Relaxed surfaces of KNaGa2Ti4O12 (P21/m)

Miller indices refer to the conventional cell with roughly a = 7.5 Å, b = 8.9 Å, c = 7.9 Å, beta = 103.7°. A slab's termination, or an adsorbate's site, needn't be the most stable one. Unless it was free, the lattice is the bulk crystal's, which may come from another functional.

A (001) slab (8 Ga, 4 K, 4 Na, 48 O and 16 Ti atoms), relaxed in r2SCAN+rVV10:
80
Lattice="7.4703 0 0 0 8.8544 0 0 0 30.038" pbc="T T F"
K 7.467 2.214 7.884
Na 3.737 2.214 8.394
O 5.597 6.641 9.031
O 1.918 0.788 9.105
O 5.549 0.793 9.111
O 1.918 3.639 9.105
O 5.549 3.634 9.111
O 1.87 6.641 9.057
Ti 1.872 5.145 10.115
Ti 5.596 5.153 10.101
Ti 1.872 8.137 10.115
Ti 5.596 8.129 10.101
Ga 1.857 2.214 10.42
Ga 5.611 2.214 10.433
O 3.738 5.134 10.718
O 7.464 5.114 10.693
O 3.738 8.148 10.718
O 7.464 8.167 10.693
O 0.007 2.214 10.837
O 3.725 2.214 10.851
O 5.606 6.641 11.649
O 1.861 6.641 11.696
O 1.865 0.686 11.831
O 1.865 3.741 11.831
O 5.602 0.747 11.854
O 5.602 3.681 11.854
Ga 3.747 6.641 12.161
Ga 7.456 6.641 12.154
Ti 0.004 0.695 12.401
Ti 3.728 0.697 12.405
Ti 0.004 3.733 12.401
Ti 3.728 3.73 12.405
O 3.798 5.194 13.427
O 7.405 5.196 13.421
O 3.798 8.087 13.427
O 7.405 8.086 13.421
O 0.097 2.214 13.493
O 3.634 2.214 13.501
Na 5.601 6.641 14.691
K 1.866 6.641 14.753
Na 1.869 2.214 15.347
K 5.604 2.214 15.285
O 3.836 6.641 16.537
O 7.373 6.641 16.544
O 0.066 0.769 16.617
O 3.672 0.767 16.611
O 0.066 3.659 16.617
O 3.672 3.66 16.611
Ti 3.743 5.125 17.633
Ti 7.466 5.122 17.637
Ti 3.743 8.157 17.633
Ti 7.466 8.16 17.637
Ga 0.014 2.214 17.884
Ga 3.723 2.214 17.877
O 5.605 5.113 18.206
O 1.868 5.174 18.184
O 1.868 8.108 18.184
O 5.605 8.168 18.206
O 5.609 2.214 18.342
O 1.864 2.214 18.389
O 3.746 6.641 19.187
O 7.464 6.641 19.201
O 0.006 0.687 19.345
O 3.732 0.707 19.32
O 0.006 3.74 19.345
O 3.732 3.721 19.32
Ga 1.859 6.641 19.605
Ga 5.614 6.641 19.617
Ti 1.874 0.725 19.937
Ti 5.599 0.718 19.923
Ti 1.874 3.702 19.937
Ti 5.599 3.71 19.923
O 1.921 5.221 20.927
O 5.552 5.215 20.933
O 1.921 8.061 20.927
O 5.552 8.066 20.933
O 1.873 2.214 21.007
O 5.601 2.214 20.981
Na 3.733 6.641 21.644
K 0.003 6.641 22.154

A (001) slab (12 Ga, 6 K, 6 Na, 72 O and 24 Ti atoms), relaxed in r2SCAN+rVV10 with the first 44 atoms held:
120
Lattice="7.4703 0 0 0 8.8544 0 0 0 37.541" pbc="T T F"
Na 5.595 6.641 14.691
K 1.864 6.641 14.755
Na 1.875 2.214 15.347
K 5.606 2.214 15.283
O 3.838 6.641 16.532
O 0.07 0.754 16.611
O 3.676 0.761 16.617
O 0.07 3.674 16.611
O 3.676 3.666 16.617
O 7.377 6.641 16.552
Ti -0.001 5.13 17.649
Ti 3.748 5.134 17.637
Ti 3.748 8.147 17.637
Ti -0.001 8.152 17.649
Ga 0.018 2.214 17.851
Ga 3.727 2.214 17.87
O 5.605 5.106 18.214
O 1.876 5.169 18.202
O 1.876 8.113 18.202
O 5.605 8.176 18.214
O 5.62 2.214 18.322
O 1.861 2.214 18.366
O 3.752 6.641 19.175
O 7.464 6.641 19.219
O 0.009 0.679 19.327
O 3.737 0.741 19.339
O 0.009 3.749 19.327
O 3.737 3.686 19.339
Ga 1.886 6.641 19.671
Ga 5.596 6.641 19.69
Ti 1.865 0.707 19.904
Ti 5.614 0.703 19.892
Ti 1.865 3.72 19.904
Ti 5.614 3.724 19.892
O 1.938 5.188 20.924
O 5.544 5.181 20.93
O 1.938 8.094 20.924
O 5.544 8.101 20.93
O 1.776 2.214 21.009
O 5.707 2.214 20.989
Na 3.738 6.641 22.194
K 0.007 6.641 22.258
K 3.749 2.214 22.786
Na 0.019 2.214 22.85
K 7.467 2.214 7.884
Na 3.737 2.214 8.394
O 5.597 6.641 9.031
O 1.918 0.788 9.105
O 5.549 0.793 9.111
O 1.918 3.639 9.105
O 5.549 3.634 9.111
O 1.87 6.641 9.057
Ti 1.872 5.145 10.115
Ti 5.596 5.153 10.101
Ti 1.872 8.137 10.115
Ti 5.596 8.129 10.101
Ga 1.857 2.214 10.42
Ga 5.611 2.214 10.433
O 3.738 5.134 10.718
O 7.464 5.114 10.693
O 3.738 8.148 10.718
O 7.464 8.167 10.693
O 0.007 2.214 10.837
O 3.725 2.214 10.851
O 5.606 6.641 11.649
O 1.861 6.641 11.696
O 1.865 0.686 11.831
O 1.865 3.741 11.831
O 5.602 0.747 11.854
O 5.602 3.681 11.854
Ga 3.747 6.641 12.161
Ga 7.456 6.641 12.154
Ti 0.004 0.695 12.401
Ti 3.728 0.697 12.405
Ti 0.004 3.733 12.401
Ti 3.728 3.73 12.405
O 3.798 5.194 13.427
O 7.405 5.196 13.421
O 3.798 8.087 13.427
O 7.405 8.086 13.421
O 0.097 2.214 13.493
O 3.634 2.214 13.501
O 1.98 6.641 24.04
O 5.517 6.641 24.047
O 1.815 0.767 24.114
O 5.679 0.769 24.12
O 1.815 3.66 24.114
O 5.679 3.659 24.12
Ti 1.886 5.125 25.136
Ti 5.61 5.122 25.14
Ti 1.886 8.157 25.136
Ti 5.61 8.16 25.14
Ga 1.867 2.214 25.38
Ga 5.627 2.214 25.387
O 3.748 5.113 25.71
O 0.012 5.174 25.687
O 0.012 8.108 25.687
O 3.748 8.168 25.71
O 3.753 2.214 25.845
O 0.007 2.214 25.892
O 1.889 6.641 26.69
O 5.607 6.641 26.704
O 1.876 0.707 26.823
O 5.62 0.687 26.848
O 1.876 3.721 26.823
O 5.62 3.74 26.848
Ga 0.003 6.641 27.108
Ga 3.757 6.641 27.12
Ti 0.018 0.725 27.44
Ti 3.742 0.718 27.426
Ti 0.018 3.702 27.44
Ti 3.742 3.71 27.426
O 0.064 5.221 28.43
O 3.696 5.215 28.436
O 0.064 8.061 28.43
O 3.696 8.066 28.436
O 0.016 2.214 28.51
O 3.744 2.214 28.484
Na 1.877 6.641 29.147
K 5.617 6.641 29.657
